Relaxed structures from a DFT study of trimethyl(pyrrolidino)silane adsorbed on α-cristobalite SiO2(101) with 4.9 single silanols per nm²

They can include metastable forms and reference structures, such as a clean host or a free molecule. Learned potentials proposed many of the starting structures, and made any amorphous part.

A slab (C7H33NO64Si33), relaxed in r2SCAN+rVV10 with the first 40 atoms held:
138
Lattice="12.8567 0 0 -2.0524 12.6918 0 0 0 32" pbc="T T F"
H 7.08 2.814 5
H 3.353 5.987 5
H -0.375 9.16 5
H 8.755 12.333 5
H 1.73 0.184 5.474
H 10.859 3.357 5.474
H 7.132 6.53 5.474
H 3.405 9.703 5.474
O 5.86 1.102 6.332
O 2.133 4.275 6.332
O 11.262 7.448 6.332
O 7.535 10.621 6.332
Si 6.589 2.542 6.355
Si 2.862 5.715 6.355
Si -0.866 8.888 6.355
Si 8.264 12.061 6.355
Si 2.254 0.294 6.843
O 9.267 0.518 6.773
Si 11.383 3.467 6.843
O 5.539 3.691 6.773
Si 7.656 6.64 6.843
O 1.812 6.864 6.773
Si 3.929 9.813 6.843
O 10.941 10.037 6.773
O 0 2.816 6.898
O 9.129 5.989 6.898
O 5.402 9.162 6.898
O 1.675 12.335 6.898
Si 5.232 0.017 7.345
O 2.383 1.84 7.29
Si 1.505 3.19 7.345
O 11.512 5.013 7.29
Si 10.634 6.363 7.345
O 7.785 8.186 7.29
Si 6.907 9.536 7.345
O 4.058 11.358 7.29
O 7.806 2.577 7.414
O 4.078 5.75 7.414
O 0.351 8.923 7.414
O 9.48 12.096 7.414
Si 1.645 8.065 7.848
Si 9.104 1.718 7.857
O 10.408 2.672 7.865
Si 5.377 4.896 7.859
O 6.684 5.843 7.863
O 2.953 9.014 7.866
Si 10.781 11.239 7.852
O -0.774 12.195 7.863
O 5.263 0.647 8.829
O 1.536 3.828 8.824
O 10.66 6.991 8.829
O 6.959 10.147 8.834
O 1.384 7.493 9.335
O 8.905 1.161 9.364
O 5.171 4.375 9.378
O 10.599 10.677 9.355
O 0.062 2.144 10.204
O 9.216 5.31 10.246
O 5.492 8.461 10.223
O 1.768 11.637 10.22
Si 4.6 0.367 10.268
Si 0.855 3.556 10.254
Si 9.992 6.735 10.269
Si 6.287 9.871 10.272
O 3.572 1.563 10.613
O -0.168 4.755 10.596
O 8.973 7.939 10.601
O 5.266 11.09 10.57
Si 9.359 1.343 10.91
Si 5.619 4.557 10.927
Si 1.901 7.663 10.855
Si 11.062 10.883 10.893
O 3.37 7.025 10.992
O 10.844 0.761 11.145
O 7.1 3.959 11.146
O -0.322 10.277 11.147
O 9.445 2.903 11.33
O 2.031 9.219 11.277
O -1.685 12.448 11.288
O 5.753 0.361 11.401
Si 12.392 1.135 11.366
O 2.008 3.55 11.388
Si 8.649 4.305 11.392
O 5.698 6.097 11.415
O 11.152 6.743 11.397
Si 4.873 7.499 11.383
O 7.427 9.879 11.419
Si 1.233 10.618 11.37
Si -0.39 5.872 11.748
Si 5.025 12.179 11.742
O 8.327 0.514 11.843
Si 3.331 2.692 11.75
O 4.593 3.697 11.84
O 0.88 6.87 11.834
Si 8.778 9.052 11.77
O 10.007 10.101 11.826
O 4.954 8.34 12.749
O -0.236 1.868 12.81
O 8.842 5.029 12.847
O 1.482 11.319 12.825
H 4.921 10.43 13.099
H 2.395 11.284 13.144
O 4.71 11.379 13.127
H 0.667 1.82 13.154
O 2.992 1.96 13.168
H -0.485 4.188 13.21
O -0.704 5.128 13.165
H 9.748 5.058 13.181
H 3.032 5.618 13.206
H 8.496 7.371 13.192
O 8.668 8.319 13.21
H 3.293 1.048 13.265
H 4.801 7.919 13.704
H 2.141 8.601 13.955
H 1.863 4.95 14.336
C 2.879 5.346 14.252
H 6.211 6.245 14.268
H 3.572 4.538 14.498
H 6.905 9.061 14.849
H 0.873 7.829 14.9
C 1.904 8.191 14.94
N 4.704 7.45 15.148
C 5.86 6.51 15.271
Si 3.07 6.808 15.382
H 4.575 9.555 15.389
H 7.939 7.029 15.729
H 1.941 9.008 15.663
H 5.574 5.58 15.771
C 6.565 8.739 15.834
C 5.046 8.698 15.877
C 6.93 7.273 16.06
H 6.989 9.408 16.583
H 4.691 8.666 16.916
H 6.856 7.029 17.123
C 2.836 6.28 17.16
H 1.836 5.859 17.299
H 3.554 5.51 17.451
H 2.937 7.115 17.856

A slab (C7H33NO64Si33), relaxed in r2SCAN+rVV10 with the first 40 atoms held:
138
Lattice="12.8567 0 0 -2.0524 12.6918 0 0 0 32" pbc="T T F"
H 7.08 2.814 5
H 3.353 5.987 5
H -0.375 9.16 5
H 8.755 12.333 5
H 1.73 0.184 5.474
H 10.859 3.357 5.474
H 7.132 6.53 5.474
H 3.405 9.703 5.474
O 5.86 1.102 6.332
O 2.133 4.275 6.332
O 11.262 7.448 6.332
O 7.535 10.621 6.332
Si 6.589 2.542 6.355
Si 2.862 5.715 6.355
Si -0.866 8.888 6.355
Si 8.264 12.061 6.355
Si 2.254 0.294 6.843
O 9.267 0.518 6.773
Si 11.383 3.467 6.843
O 5.539 3.691 6.773
Si 7.656 6.64 6.843
O 1.812 6.864 6.773
Si 3.929 9.813 6.843
O 10.941 10.037 6.773
O 0 2.816 6.898
O 9.129 5.989 6.898
O 5.402 9.162 6.898
O 1.675 12.335 6.898
Si 5.232 0.017 7.345
O 2.383 1.84 7.29
Si 1.505 3.19 7.345
O 11.512 5.013 7.29
Si 10.634 6.363 7.345
O 7.785 8.186 7.29
Si 6.907 9.536 7.345
O 4.058 11.358 7.29
O 7.806 2.577 7.414
O 4.078 5.75 7.414
O 0.351 8.923 7.414
O 9.48 12.096 7.414
Si 10.777 11.238 7.848
Si 9.108 1.72 7.851
O 10.408 2.678 7.863
Si 5.377 4.891 7.855
O 6.68 5.846 7.864
Si 1.648 8.066 7.854
O 2.955 9.016 7.865
O -0.774 12.189 7.865
O 5.273 0.641 8.829
O 1.536 3.831 8.824
O 10.671 7.007 8.821
O 6.906 10.161 8.835
O 10.541 10.666 9.339
O 8.941 1.154 9.354
O 5.185 4.321 9.356
O 1.432 7.506 9.355
O 0.114 2.13 10.228
O 9.186 5.343 10.203
O 1.776 11.65 10.237
Si 4.612 0.375 10.274
Si 0.879 3.558 10.265
Si 9.987 6.749 10.251
O 5.475 8.511 10.298
Si 6.261 9.93 10.296
O 3.585 1.585 10.588
O -0.158 4.748 10.612
O 8.977 7.958 10.59
O 5.26 11.144 10.655
Si 9.419 1.381 10.886
Si 5.654 4.516 10.896
Si 1.91 7.691 10.891
Si 11.062 10.845 10.859
O -0.329 10.199 11.019
O 10.887 0.767 11.149
O 7.136 3.921 11.131
O 3.379 7.063 11.097
O 9.536 2.951 11.255
O 5.752 6.079 11.292
O 2.021 9.24 11.331
O -1.66 12.402 11.27
O 5.761 0.404 11.409
Si 12.443 1.105 11.375
O 2.038 3.575 11.393
Si 8.679 4.314 11.355
O 11.139 6.737 11.389
Si 4.912 7.455 11.397
O 7.443 9.936 11.401
Si 1.195 10.638 11.369
Si 3.354 2.697 11.741
Si -0.395 5.878 11.746
O 8.361 0.624 11.834
O 4.619 3.701 11.839
O 0.868 6.883 11.837
Si 8.758 9.067 11.751
O 10.029 10.067 11.838
Si 5.064 12.29 11.793
O -0.158 1.792 12.835
O 8.902 5.031 12.807
O 1.36 11.391 12.78
O 5.019 8.104 12.884
H 0.764 1.78 13.132
O 3.003 1.942 13.144
H 3.336 1.038 13.236
H 9.804 4.979 13.153
O -0.735 5.159 13.172
H 8.675 7.385 13.22
H 5.902 8.285 13.226
O 8.474 8.327 13.172
H -0.402 4.263 13.296
H -1.07 8.809 13.303
O 4.964 11.656 13.279
H 4.329 10.946 13.407
H 1.086 10.901 13.66
H 1.199 8.449 14.077
H -0.977 11.457 14.21
C -0.97 8.601 14.371
H 11.539 7.584 14.553
H 4.786 0.023 14.82
C 0.473 8.804 14.811
H 3.464 9.522 14.751
H 10.153 9.882 14.794
N 0.604 10.277 14.998
C -0.768 10.858 15.105
C 11.146 9.66 15.183
H 3.342 0.52 15.72
H 0.66 8.267 15.751
C 3.338 9.746 15.814
C 2.201 12.61 15.769
H -0.858 11.519 15.971
Si 1.845 10.819 16.133
H 11.043 9.329 16.221
H 4.25 10.237 16.162
H 3.263 8.784 16.325
H 4.887 0.352 16.547
C 1.251 10.61 17.893
H 0.956 9.578 18.097
H 0.397 11.253 18.118
H 2.045 10.868 18.598

A slab (C7H33NO64Si33), relaxed in r2SCAN+rVV10 with the first 40 atoms held:
138
Lattice="12.8567 0 0 -2.0524 12.6918 0 0 0 32" pbc="T T F"
H 7.08 2.814 5
H 3.353 5.987 5
H -0.375 9.16 5
H 8.755 12.333 5
H 1.73 0.184 5.474
H 10.859 3.357 5.474
H 7.132 6.53 5.474
H 3.405 9.703 5.474
O 5.86 1.102 6.332
O 2.133 4.275 6.332
O 11.262 7.448 6.332
O 7.535 10.621 6.332
Si 6.589 2.542 6.355
Si 2.862 5.715 6.355
Si -0.866 8.888 6.355
Si 8.264 12.061 6.355
Si 2.254 0.294 6.843
O 9.267 0.518 6.773
Si 11.383 3.467 6.843
O 5.539 3.691 6.773
Si 7.656 6.64 6.843
O 1.812 6.864 6.773
Si 3.929 9.813 6.843
O 10.941 10.037 6.773
O 0 2.816 6.898
O 9.129 5.989 6.898
O 5.402 9.162 6.898
O 1.675 12.335 6.898
Si 5.232 0.017 7.345
O 2.383 1.84 7.29
Si 1.505 3.19 7.345
O 11.512 5.013 7.29
Si 10.634 6.363 7.345
O 7.785 8.186 7.29
Si 6.907 9.536 7.345
O 4.058 11.358 7.29
O 7.806 2.577 7.414
O 4.078 5.75 7.414
O 0.351 8.923 7.414
O 9.48 12.096 7.414
Si 9.099 1.718 7.846
O 10.407 2.668 7.867
Si 5.38 4.893 7.852
O 6.68 5.85 7.862
Si 1.65 8.064 7.856
O 2.954 9.018 7.864
Si 10.779 11.241 7.86
O -0.771 12.19 7.863
O 5.248 0.652 8.826
O 1.561 3.811 8.83
O 10.655 6.992 8.831
O 6.946 10.176 8.822
O 8.83 1.136 9.328
O 5.208 4.33 9.357
O 1.45 7.497 9.358
O 10.584 10.718 9.38
O 0.082 2.135 10.207
O 9.21 5.312 10.246
O 5.466 8.498 10.201
Si 6.256 9.911 10.248
O 1.752 11.669 10.244
Si 4.582 0.401 10.27
Si 0.882 3.542 10.265
Si 9.999 6.729 10.277
O 3.568 1.604 10.619
O -0.136 4.763 10.561
O 8.987 7.939 10.628
O 5.228 11.111 10.573
Si 9.354 1.311 10.845
Si 5.663 4.545 10.897
Si 1.908 7.69 10.901
Si 11.029 10.924 10.928
O 10.824 0.674 10.975
O 3.394 7.108 11.137
O 7.131 3.935 11.171
O -0.353 10.318 11.17
O 9.482 2.869 11.254
O 5.777 6.112 11.281
O 1.995 9.253 11.3
O 5.752 0.408 11.389
Si 12.322 1.168 11.362
O 2.016 3.544 11.418
Si 8.69 4.27 11.382
O 11.158 6.723 11.405
Si 4.94 7.486 11.361
O 7.401 9.918 11.391
Si 1.203 10.656 11.392
O -1.741 12.472 11.384
Si -0.374 5.847 11.738
Si 5.007 12.22 11.732
O 8.339 0.517 11.833
Si 3.368 2.725 11.782
O 4.596 3.776 11.827
O 0.877 6.869 11.842
Si 8.734 9.075 11.755
O 9.983 10.095 11.85
O 12.387 2.005 12.731
O 5.165 8.221 12.805
O 1.433 11.359 12.846
O 8.962 4.932 12.85
H -0.453 4.103 13.107
H 9.889 4.926 13.131
O -0.695 5.045 13.121
O 4.686 11.463 13.142
O 3.261 2.024 13.236
H 6.066 8.168 13.154
O 8.388 8.366 13.183
H 4.918 10.527 13.192
H 2.348 11.396 13.157
H 3.064 1.081 13.258
H 8.755 7.489 13.338
H 12.006 1.622 13.641
H 8.484 12.496 13.649
H 9.059 2.147 13.908
H -0.919 12.527 13.945
C 10.564 0.017 14.725
H 6.327 12.611 14.716
H 1.274 2.823 14.93
H 10.96 3.257 14.932
N 11.457 1.188 14.981
C 9.197 1.946 14.973
H -1.515 11.294 15.049
C -1.027 12.271 15.002
C 9.188 0.442 15.226
H 8.882 11.809 15.224
C 10.605 2.336 15.401
H -0.024 12.151 15.417
H 8.427 2.49 15.52
Si 0.08 0.899 15.911
C 1.002 2.513 15.941
H 9.103 0.245 16.299
H 0.419 3.312 16.405
H 1.932 2.413 16.506
H 10.644 2.482 16.489
C 12.505 0.332 17.64
H 9.85 12.113 17.627
H 0.557 0.113 18.206
H 11.952 1.094 18.195

A slab (C7H33NO64Si33), relaxed in r2SCAN+rVV10 with the first 40 atoms held:
138
Lattice="12.8567 0 0 -2.0524 12.6918 0 0 0 32" pbc="T T F"
H 7.08 2.814 5
H 3.353 5.987 5
H -0.375 9.16 5
H 8.755 12.333 5
H 1.73 0.184 5.474
H 10.859 3.357 5.474
H 7.132 6.53 5.474
H 3.405 9.703 5.474
O 5.86 1.102 6.332
O 2.133 4.275 6.332
O 11.262 7.448 6.332
O 7.535 10.621 6.332
Si 6.589 2.542 6.355
Si 2.862 5.715 6.355
Si -0.866 8.888 6.355
Si 8.264 12.061 6.355
Si 2.254 0.294 6.843
O 9.267 0.518 6.773
Si 11.383 3.467 6.843
O 5.539 3.691 6.773
Si 7.656 6.64 6.843
O 1.812 6.864 6.773
Si 3.929 9.813 6.843
O 10.941 10.037 6.773
O 0 2.816 6.898
O 9.129 5.989 6.898
O 5.402 9.162 6.898
O 1.675 12.335 6.898
Si 5.232 0.017 7.345
O 2.383 1.84 7.29
Si 1.505 3.19 7.345
O 11.512 5.013 7.29
Si 10.634 6.363 7.345
O 7.785 8.186 7.29
Si 6.907 9.536 7.345
O 4.058 11.358 7.29
O 7.806 2.577 7.414
O 4.078 5.75 7.414
O 0.351 8.923 7.414
O 9.48 12.096 7.414
Si 1.645 8.064 7.848
Si 9.104 1.718 7.856
O 10.408 2.672 7.865
Si 5.378 4.896 7.857
O 6.684 5.845 7.863
O 2.953 9.014 7.866
Si 10.781 11.239 7.853
O -0.774 12.195 7.863
O 5.262 0.651 8.828
O 1.537 3.827 8.825
O 10.65 6.998 8.827
O 6.96 10.149 8.832
O 1.385 7.491 9.334
O 8.905 1.152 9.359
O 5.183 4.363 9.373
O 10.602 10.675 9.355
O 0.063 2.148 10.209
O 9.211 5.32 10.245
O 5.489 8.483 10.243
O 1.77 11.644 10.221
Si 4.6 0.374 10.267
Si 0.854 3.561 10.255
Si 9.988 6.745 10.272
Si 6.29 9.888 10.274
O 3.574 1.573 10.614
O -0.169 4.76 10.595
O 8.97 7.944 10.625
O 5.272 11.111 10.561
Si 9.365 1.343 10.902
Si 5.632 4.561 10.918
Si 1.907 7.662 10.854
Si 11.066 10.884 10.894
O 3.376 7.022 10.986
O 10.848 0.754 11.137
O -0.317 10.277 11.147
O 7.108 3.96 11.163
O 9.459 2.905 11.303
O 2.038 9.22 11.268
O -1.677 12.45 11.282
O 5.754 0.375 11.401
Si 12.394 1.132 11.364
O 2.007 3.559 11.392
Si 8.662 4.305 11.39
O 5.714 6.105 11.385
O 11.156 6.75 11.392
Si 4.875 7.5 11.385
O 7.431 9.902 11.418
Si 1.238 10.619 11.368
Si 3.335 2.706 11.745
Si -0.388 5.879 11.747
Si 5.028 12.195 11.737
O 8.329 0.529 11.844
O 4.591 3.719 11.835
O 0.888 6.868 11.834
Si 8.773 9.067 11.786
O 10.012 10.107 11.831
O -0.241 1.86 12.813
O 8.88 5.01 12.847
O 4.948 8.302 12.776
O 1.493 11.318 12.824
H 4.944 10.448 13.11
H 2.41 11.289 13.133
O 4.705 11.391 13.118
H 0.657 1.803 13.165
O 3.01 1.993 13.176
H -0.461 4.21 13.231
O -0.708 5.141 13.165
H 9.793 5.051 13.164
H 8.481 7.413 13.245
O 8.644 8.363 13.237
H 3.329 1.091 13.294
H 3.756 5.73 13.517
H 4.673 7.837 13.678
H 6.525 5.689 13.946
H 2.023 8.803 13.953
H 4.941 3.869 14.473
C 3.872 5.769 14.607
H 1.222 7.442 14.732
C 1.76 8.374 14.922
H 2.888 5.571 15.04
C 6.214 5.592 14.989
N 4.387 7.117 15.007
C 4.929 4.775 15.079
H 6.401 7.772 15.192
H 1.064 9.063 15.407
H 4.431 10.258 15.428
H 7.046 5.165 15.548
C 5.773 6.945 15.531
Si 3.279 8.112 15.962
H 4.738 4.491 16.118
C 4.154 9.714 16.333
H 5.785 6.934 16.629
H 5.063 9.553 16.917
H 3.502 10.366 16.919
H 2.376 6.27 17.38
C 2.853 7.236 17.559
H 2.155 7.837 18.147
H 3.736 7.065 18.178

A slab (C7H33NO64Si33), relaxed in r2SCAN+rVV10 with the first 40 atoms held:
138
Lattice="12.8567 0 0 -2.0524 12.6918 0 0 0 32" pbc="T T F"
H 7.08 2.814 5
H 3.353 5.987 5
H -0.375 9.16 5
H 8.755 12.333 5
H 1.73 0.184 5.474
H 10.859 3.357 5.474
H 7.132 6.53 5.474
H 3.405 9.703 5.474
O 5.86 1.102 6.332
O 2.133 4.275 6.332
O 11.262 7.448 6.332
O 7.535 10.621 6.332
Si 6.589 2.542 6.355
Si 2.862 5.715 6.355
Si -0.866 8.888 6.355
Si 8.264 12.061 6.355
Si 2.254 0.294 6.843
O 9.267 0.518 6.773
Si 11.383 3.467 6.843
O 5.539 3.691 6.773
Si 7.656 6.64 6.843
O 1.812 6.864 6.773
Si 3.929 9.813 6.843
O 10.941 10.037 6.773
O 0 2.816 6.898
O 9.129 5.989 6.898
O 5.402 9.162 6.898
O 1.675 12.335 6.898
Si 5.232 0.017 7.345
O 2.383 1.84 7.29
Si 1.505 3.19 7.345
O 11.512 5.013 7.29
Si 10.634 6.363 7.345
O 7.785 8.186 7.29
Si 6.907 9.536 7.345
O 4.058 11.358 7.29
O 7.806 2.577 7.414
O 4.078 5.75 7.414
O 0.351 8.923 7.414
O 9.48 12.096 7.414
Si 9.108 1.72 7.853
O 10.407 2.677 7.863
Si 5.378 4.893 7.851
O 6.68 5.848 7.864
Si 1.651 8.064 7.853
O 2.952 9.021 7.863
Si 10.779 11.236 7.853
O -0.776 12.193 7.863
O 5.232 0.65 8.832
O 1.514 3.843 8.817
O 10.648 7.012 8.821
O 6.931 10.179 8.822
O 1.464 7.476 9.347
O 10.587 10.651 9.347
O 8.933 1.157 9.358
O 5.189 4.322 9.352
O 0.044 2.193 10.233
O 9.173 5.374 10.24
O 5.427 8.557 10.239
Si 4.56 0.439 10.281
Si 0.827 3.611 10.252
Si 9.965 6.788 10.26
Si 6.236 9.961 10.254
O 1.704 11.726 10.286
O 3.567 1.67 10.611
O -0.191 4.821 10.581
O 8.953 8.003 10.584
O 5.237 11.193 10.556
Si 9.385 1.384 10.898
Si 5.653 4.562 10.885
Si 1.92 7.706 10.885
Si 11.046 10.878 10.885
O 10.853 0.788 11.19
O 7.119 3.952 11.156
O 5.775 6.132 11.236
O 3.391 7.106 11.162
O 2.035 9.278 11.226
O -0.346 10.264 11.155
O -1.689 12.45 11.223
O 9.49 2.953 11.268
O 5.726 0.458 11.406
Si 12.414 1.144 11.379
O 1.988 3.645 11.376
Si 8.666 4.336 11.384
O 11.123 6.808 11.39
Si 4.936 7.504 11.378
O 7.384 9.974 11.395
Si 1.2 10.649 11.398
Si 3.316 2.803 11.744
Si -0.416 5.936 11.739
Si 8.711 9.115 11.743
Si 5.003 12.285 11.732
O 8.318 0.601 11.828
O 4.591 3.795 11.838
O 0.86 6.927 11.829
O 9.978 10.116 11.834
O -0.15 1.81 12.835
O 8.902 5.031 12.84
O 5.184 8.178 12.841
O 1.422 11.267 12.884
H 0.77 1.772 13.137
O 4.667 11.518 13.128
O 2.929 2.131 13.175
H 9.798 4.955 13.2
O -0.773 5.21 13.152
H 6.095 8.139 13.165
O 8.359 8.374 13.15
H 2.331 11.258 13.211
H -0.389 4.346 13.338
H 8.75 7.508 13.308
H 5.084 10.663 13.28
H 7.192 2.362 13.52
H 3.532 1.505 13.588
H 7.805 12.271 13.596
H 10.217 2.654 13.966
H 5.209 0.701 14.284
H 5.104 3.191 14.398
C 7.179 2.521 14.611
C 7.872 12.145 14.678
H 7.756 3.427 14.808
H 8.909 11.899 14.923
C 10.357 2.471 15.034
H 7.262 11.279 14.954
C 5.737 2.638 15.092
H 11.423 2.297 15.192
C 5.349 1.171 15.267
N 7.704 1.367 15.343
Si 9.365 0.989 15.599
H 10.07 3.373 15.581
H 4.656 12.202 15.673
C 6.606 0.576 15.905
H 4.452 1.01 15.868
H 5.705 3.142 16.062
H 6.555 0.676 16.999
C 9.647 0.664 17.422
H 10.693 0.422 17.621
H 6.996 12.51 17.771
H 9.378 1.532 18.029
